Relaxed structures: F-43m NbFeSb(100) on Pbcn Rh2S3(100)

2 cells of NbFeSb(100) on 1 of Rh2S3(100), with [001] along [010]; the film is strained by +4.0% and +1.3% in the plane and −1.2% along its normal. The learned potential PET-MAD placed the film on the substrate, for up to three pairs of terminations. DFT then relaxed up to 6 Å on each side of the interface, with the rest of the substrate held and the rest of the film rigid, and the same atoms of each slab alone.

The interface (16 Fe, 16 Nb, 24 Rh, 36 S and 16 Sb atoms), relaxed in r2SCAN+rVV10:
108
Lattice="5.9894 0 0 0 6.1446 0 0 0 61.44" pbc="T T F"
S 3.631 0.635 6.893
S 2.353 3.712 6.892
Rh 4.384 2.778 7.412
Rh 1.596 5.851 7.412
S 0.33 1.489 8.13
S 5.654 4.557 8.129
Rh 4.485 0.188 9.096
Rh 1.502 3.262 9.098
S 3.618 2.393 9.521
S 2.368 5.468 9.52
S 0.655 2.417 11.124
S 5.334 5.49 11.125
Rh 1.482 0.196 11.506
Rh 4.507 3.269 11.507
S 3.283 1.536 12.416
S 2.706 4.608 12.416
Rh 1.489 2.872 13.322
Rh 4.5 5.944 13.322
S 0.654 0.655 13.704
S 5.335 3.727 13.704
S 3.648 0.655 15.372
S 2.341 3.727 15.372
Rh 4.484 2.872 15.753
Rh 1.505 5.944 15.753
S 0.288 1.536 16.659
S 5.701 4.608 16.659
Rh 4.484 0.201 17.565
Rh 1.505 3.273 17.565
S 3.648 2.418 17.947
S 2.341 5.49 17.947
S 0.654 2.418 19.614
S 5.335 5.49 19.614
Rh 1.489 0.201 19.996
Rh 4.5 3.273 19.996
S 3.283 1.536 20.902
S 2.706 4.608 20.902
Rh 1.489 2.872 21.808
Rh 4.5 5.944 21.808
S 0.654 0.655 22.189
S 5.335 3.727 22.189
S 3.648 0.655 23.857
S 2.341 3.727 23.857
Rh 4.484 2.872 24.239
Rh 1.505 5.944 24.239
S 0.288 1.536 25.145
S 5.701 4.608 25.145
Rh 4.49 0.197 26.048
Rh 1.513 3.279 26.049
S 2.354 5.481 26.44
S 3.65 2.413 26.453
S 0.668 2.409 28.062
S 5.354 5.492 28.076
Rh 1.539 0.202 28.48
Rh 4.503 3.269 28.485
S 2.714 4.592 29.441
S 3.357 1.509 29.478
Rh 1.47 2.834 30.264
Rh 4.578 5.892 30.321
S 0.732 0.616 30.7
S 5.356 3.709 30.696
Fe 3.386 1.842 31.718
Nb 1.909 0.536 32.919
Nb 4.806 3.354 33.046
Sb 1.828 3.547 32.956
Sb 4.883 0.288 33.055
Fe 0.385 1.939 34.447
Fe 3.368 4.944 34.477
Sb 1.861 0.353 35.896
Nb 4.852 0.366 35.945
Nb 1.878 3.43 35.914
Sb 4.874 3.442 35.945
Fe 3.371 1.896 37.379
Fe 0.377 4.968 37.379
Nb 1.874 0.36 38.84
Sb 4.868 0.359 38.839
Sb 1.873 3.431 38.839
Nb 4.869 3.433 38.84
Fe 0.377 1.896 40.299
Fe 3.371 4.968 40.299
Sb 1.873 0.359 41.76
Nb 4.869 0.36 41.761
Nb 1.874 3.433 41.761
Sb 4.868 3.431 41.76
Fe 3.371 1.896 43.22
Fe 0.377 4.968 43.22
Nb 1.874 0.36 44.682
Sb 4.868 0.359 44.681
Sb 1.873 3.431 44.681
Nb 4.869 3.433 44.682
Fe 0.377 1.896 46.141
Fe 3.371 4.968 46.141
Sb 1.873 0.359 47.601
Nb 4.869 0.36 47.602
Nb 1.874 3.433 47.602
Sb 4.868 3.431 47.601
Fe 3.371 1.896 49.062
Fe 0.377 4.968 49.062
Sb 4.878 0.361 50.486
Sb 1.868 3.436 50.488
Nb 1.883 0.369 50.565
Nb 4.864 3.429 50.564
Fe 0.378 1.898 51.975
Fe 3.375 4.972 51.951
Nb 5.011 0.199 53.309
Nb 1.732 3.597 53.317
Sb 2.027 0.508 53.607
Sb 4.717 3.291 53.608
Fe 0.383 4.969 54.567

The strained slab of F-43m NbFeSb(100) alone (16 Fe, 16 Nb and 16 Sb atoms), relaxed in r2SCAN+rVV10:
48
Lattice="5.9894 0 0 0 6.1446 0 0 0 35.84" pbc="T T F"
Fe 3.462 1.923 6.664
Sb 5.102 0.254 7.584
Sb 1.823 3.594 7.585
Nb 2.083 0.538 7.824
Nb 4.841 3.31 7.824
Fe 0.468 1.924 9.2
Fe 3.463 4.996 9.179
Nb 4.956 0.392 10.585
Nb 1.969 3.454 10.585
Sb 1.962 0.375 10.661
Sb 4.963 3.471 10.661
Fe 3.463 1.922 12.079
Fe 0.469 4.994 12.079
Nb 1.966 0.386 13.54
Sb 4.96 0.385 13.539
Sb 1.965 3.457 13.539
Nb 4.961 3.459 13.54
Fe 0.469 1.922 14.999
Fe 3.463 4.994 14.999
Sb 1.965 0.385 16.46
Nb 4.961 0.386 16.461
Nb 1.966 3.459 16.461
Sb 4.96 3.457 16.46
Fe 3.463 1.922 17.92
Fe 0.469 4.994 17.92
Nb 1.966 0.386 19.382
Sb 4.96 0.385 19.381
Sb 1.965 3.457 19.381
Nb 4.961 3.459 19.382
Fe 0.469 1.922 20.841
Fe 3.463 4.994 20.841
Sb 1.965 0.385 22.302
Nb 4.961 0.386 22.303
Nb 1.966 3.459 22.303
Sb 4.96 3.457 22.302
Fe 3.463 1.922 23.762
Fe 0.469 4.994 23.762
Sb 4.97 0.387 25.186
Sb 1.96 3.462 25.188
Nb 1.975 0.395 25.265
Nb 4.957 3.455 25.265
Fe 0.47 1.924 26.676
Fe 3.467 4.998 26.651
Nb 5.103 0.225 28.009
Nb 1.824 3.623 28.017
Sb 2.119 0.534 28.307
Sb 4.809 3.317 28.308
Fe 0.475 4.995 29.267
